Relaxed structures: AgHg2InTe4

In AgHg2InTe4, one Te atom in 16 was replaced by Sb, I or Bi. All runs used one cell of 32 atoms, in which the atoms and the lattice relaxed.

AgHg2InTe4 (I-42m), relaxed in CAM-B3LYP:
{"group": "I-42m", "cell": {"a": 6.561, "c": 13.019}, "sites": [["Ag", "2a", 0, 0, 0], ["Hg", "4d", 0, 0.5, 0.25], ["In", "2b", 0, 0, 0.5], ["Te", "8i", 0.2484, 0.2484, 0.377]]}

Sb substituting for Te in AgHg2InTe4 (I-42m), 1 in 16, relaxed in r2SCAN:
32
Lattice="6.5755 6.5755 0 -6.54 6.54 0.0132 0.0049 6.5705 12.9126" pbc="T T T"
In -3.269 3.269 0.008
Ag 6.562 6.589 0.03
Te -1.601 8.177 1.54
Te 1.634 4.941 1.603
Te 4.947 8.204 1.619
Te 1.661 11.489 1.607
Hg -3.231 6.564 3.208
Hg 0.012 9.807 3.208
Hg 0.046 3.251 3.261
Hg 3.325 6.529 3.261
Te -1.62 4.917 4.883
Te -4.843 8.173 4.905
Te 1.659 8.195 4.883
Te -1.597 11.419 4.905
Ag 3.195 9.956 6.403
In 0.036 6.54 6.515
Ag -3.32 9.896 6.505
In -0.023 13.174 6.49
Sb -1.728 14.879 7.907
Te -1.647 8.222 8.039
Te 1.643 11.508 8.089
Te -4.894 11.469 8.153
Hg -3.081 13.233 9.583
Hg -0.082 16.232 9.583
Hg 0.031 9.797 9.73
Hg 3.354 13.12 9.73
Te -1.617 11.485 11.337
Te 1.666 14.768 11.337
Te 1.661 8.155 11.354
Te 4.996 11.49 11.354
In 3.268 9.883 12.889
Ag 0.043 13.108 12.879

Sb substituting for Te in AgHg2InTe4 (I-42m), 1 in 16, relaxed in PBEsol:
32
Lattice="6.5082 6.5082 0 -6.4626 6.4626 0.0145 0.0088 6.4995 12.8386" pbc="T T T"
Ag 6.495 6.522 0.034
Te -1.553 8.061 1.54
Te 1.608 4.901 1.588
Te 4.915 8.101 1.613
Te 1.639 11.377 1.593
Hg 0.047 3.221 3.235
Hg -3.195 6.479 3.187
Hg 3.287 6.461 3.235
Hg 0.029 9.704 3.187
Te -1.612 4.838 4.861
Te -4.766 8.094 4.876
Te 1.67 8.12 4.861
Te -1.585 11.275 4.876
Ag 3.183 9.833 6.368
In -0.016 13.032 6.441
In 0.043 6.465 6.477
Ag -3.256 9.764 6.455
Sb -1.7 14.716 7.905
Te -1.633 8.142 7.996
Te 1.656 11.361 8.034
Te -4.801 11.309 8.095
Hg -3.095 13.082 9.557
Hg -0.066 16.112 9.557
Hg 0.029 9.709 9.66
Hg 3.307 12.987 9.66
Te 1.617 8.061 11.292
Te -1.578 11.385 11.268
Te 4.956 11.4 11.292
Te 1.631 14.595 11.268
In -3.218 9.726 12.838
In 3.25 9.766 12.818
Ag 0.053 12.963 12.808

Sb substituting for Te in AgHg2InTe4 (I-42m), 1 in 16, relaxed in HSE06:
32
Lattice="6.5192 6.5192 0 -6.4943 6.4943 0.0338 -0.0204 6.5396 13.1086" pbc="T T T"
Ag 6.509 6.53 0.04
Te 1.627 4.892 1.626
Te -1.589 8.108 1.596
Te 4.894 8.144 1.649
Te 1.651 11.387 1.646
Hg 0.029 3.243 3.303
Hg -3.225 6.516 3.275
Hg 3.276 6.49 3.303
Hg 0.003 9.744 3.275
Te -1.61 4.88 4.964
Te -4.827 8.115 4.976
Te 1.639 8.129 4.964
Te -1.596 11.346 4.976
Ag 3.18 9.859 6.519
In 0.017 6.502 6.612
Ag -3.29 9.809 6.605
In -0.044 13.082 6.583
Sb -1.709 14.747 8.103
Te -1.637 8.156 8.18
Te 1.619 11.419 8.209
Te -4.868 11.387 8.27
Hg -3.152 13.148 9.783
Hg -0.11 16.19 9.783
Hg -0.002 9.759 9.873
Hg 3.279 13.04 9.873
Te 1.615 8.128 11.527
Te -1.64 11.416 11.503
Te 4.91 11.424 11.527
Te 1.622 14.678 11.503
In -3.268 9.787 13.12
In 3.228 9.811 13.101
Ag 0.013 13.025 13.083

I substituting for Te in AgHg2InTe4 (I-42m), 1 in 16, relaxed in r2SCAN:
32
Lattice="6.6167 6.6167 0 -6.6201 6.6201 0.0177 -0.019 6.6358 12.9753" pbc="T T T"
Ag -0.012 6.629 0.025
Ag 6.614 6.619 0.008
In 3.322 9.912 0.038
In -3.28 9.897 0.054
Te 1.65 4.967 1.548
Te -1.63 8.247 1.621
Te 4.976 8.257 1.587
Te 1.647 11.586 1.575
Hg -0.009 3.338 3.205
Hg -3.317 6.597 3.248
Hg 3.279 6.625 3.205
Hg 0.019 9.934 3.248
Te -1.665 4.937 4.902
Te -4.963 8.292 4.878
Te 1.679 8.281 4.902
Te -1.676 11.58 4.878
In -0.022 6.638 6.439
Ag -3.25 9.867 6.43
Ag 3.238 9.995 6.435
In 0.08 13.153 6.397
Te -4.937 11.554 7.968
Te -1.654 8.27 8.059
Te 1.667 11.567 8.095
I -1.604 14.838 8.1
Hg -0.078 9.974 9.702
Hg 3.26 13.311 9.702
Hg -3.654 13.027 10
Hg 0.207 16.888 10
Te 1.57 8.347 11.421
Te -1.671 11.61 11.423
Te 4.887 11.663 11.421
Te 1.623 14.905 11.423

I substituting for Te in AgHg2InTe4 (I-42m), 1 in 16, relaxed in PBEsol:
32
Lattice="6.5446 6.5446 0 -6.5503 6.5503 0.0088 -0.0115 6.5561 12.8145" pbc="T T T"
Ag -0.001 0.001 0
Ag -0.012 6.556 0.018
In 3.276 9.814 0.023
In -3.25 9.794 0.05
Te 1.613 4.931 1.532
Te -1.598 8.143 1.596
Te 4.936 8.153 1.553
Te 1.606 11.484 1.551
Hg -0.013 3.293 3.169
Hg -3.285 6.528 3.207
Hg 3.252 6.558 3.169
Hg 0.017 9.83 3.207
Te -1.667 4.868 4.836
Te -4.878 8.241 4.809
Te 1.676 8.211 4.836
Te -1.697 11.423 4.809
In 0.084 13.006 6.295
In -0.023 6.568 6.366
Ag -3.229 9.774 6.379
Ag 3.233 9.856 6.371
Te -4.872 11.416 7.877
Te -1.66 8.205 7.971
Te 1.675 11.414 7.99
I -1.618 14.707 8.008
Hg -0.053 9.855 9.586
Hg 3.234 13.142 9.586
Hg -3.545 12.924 9.821
Hg 0.165 16.634 9.821
Te 1.553 8.228 11.281
Te -1.624 11.497 11.274
Te 4.861 11.536 11.281
Te 1.592 14.713 11.274

I substituting for Te in AgHg2InTe4 (I-42m), 1 in 16, relaxed in HSE06:
32
Lattice="6.5829 6.5829 0 -6.6043 6.6043 0.016 -0.0261 6.609 13.0911" pbc="T T T"
Ag -0.021 6.604 0.024
Ag 6.576 6.59 0.008
In 3.293 9.873 0.047
In -3.293 9.875 0.06
Te 1.638 4.944 1.583
Te -1.646 8.229 1.632
Te 4.941 8.225 1.611
Te 1.628 11.538 1.602
Hg -0.014 3.318 3.243
Hg 3.265 6.596 3.243
Hg -3.305 6.578 3.273
Hg 0.005 9.888 3.273
Te -1.646 4.941 4.934
Te 1.642 8.229 4.934
Te -4.947 8.268 4.906
Te -1.685 11.53 4.906
In 0.071 13.095 6.413
In -0.037 6.619 6.525
Ag -3.276 9.859 6.516
Ag 3.184 9.982 6.459
Te -1.667 8.25 8.14
Te -4.952 11.534 8.084
I -1.592 14.757 8.119
Te 1.62 11.546 8.164
Hg -0.076 9.922 9.791
Hg 3.244 13.241 9.791
Hg -3.623 12.986 10.102
Hg 0.18 16.789 10.102
Te 1.569 8.315 11.508
Te -1.673 11.547 11.515
Te 4.851 11.597 11.508
Te 1.619 14.839 11.515

Bi substituting for Te in AgHg2InTe4 (I-42m), 1 in 16, spin-polarized, relaxed in r2SCAN:
32
Lattice="6.5274 6.5274 0 -6.5757 6.5757 0.0152 -0.0388 6.5662 13.0257" pbc="T T T"
In 3.238 3.289 0.004
In 3.241 9.813 0.042
Ag 6.511 6.544 0.056
Te -1.643 8.171 1.534
Te 1.604 4.924 1.621
Te 4.892 8.163 1.642
Te 1.589 11.465 1.621
Hg -3.25 6.571 3.233
Hg -0.043 9.778 3.233
Hg 0.064 3.211 3.294
Hg 3.316 6.464 3.294
Te -1.616 4.916 4.904
Te 1.612 8.143 4.904
Te -4.864 8.173 4.942
Te -1.645 11.391 4.942
Ag 2.939 10.116 6.324
In -0.124 13.179 6.548
In -0.005 6.532 6.584
Ag -3.39 9.917 6.551
Bi -1.924 14.978 7.899
Te -1.696 8.223 8.09
Te -4.951 11.478 8.216
Te 1.523 11.532 8.194
Hg -3.146 13.22 9.741
Hg -0.165 16.201 9.741
Hg -0.036 9.752 9.824
Hg 3.302 13.091 9.824
Te -1.672 11.458 11.445
Te 1.597 14.726 11.445
Te 1.607 8.136 11.465
Te 4.918 11.448 11.465
Ag -0.034 13.089 12.997

Bi substituting for Te in AgHg2InTe4 (I-42m), 1 in 16, spin-polarized, relaxed in PBEsol:
32
Lattice="6.4876 6.4876 0 -6.5019 6.5019 0.0137 -0.0203 6.5079 12.8648" pbc="T T T"
In 3.247 9.728 0.03
Ag -0.028 13.003 0.071
Te -1.592 8.079 1.516
Te 1.591 4.896 1.597
Te 4.889 8.086 1.628
Te 1.592 11.383 1.594
Hg -3.212 6.505 3.186
Hg -0.017 9.7 3.186
Hg 0.062 3.199 3.253
Hg 3.289 6.426 3.253
Te -1.611 4.858 4.842
Te 1.63 8.099 4.842
Te -4.791 8.107 4.879
Te -1.619 11.278 4.879
Ag 3 9.976 6.264
In 0.016 6.471 6.498
Ag -3.308 9.795 6.46
In -0.088 13.063 6.466
Bi -1.857 14.832 7.858
Te -1.67 8.158 7.997
Te -4.85 11.338 8.099
Te 1.574 11.402 8.071
Hg -3.146 13.081 9.632
Hg -0.106 16.122 9.632
Hg -0.016 9.699 9.686
Hg 3.277 12.991 9.686
Te 1.58 8.061 11.322
Te -1.616 11.382 11.305
Te 4.914 11.395 11.322
Te 1.593 14.591 11.305
Ag 0.002 12.973 12.844
In 3.205 9.77 12.853
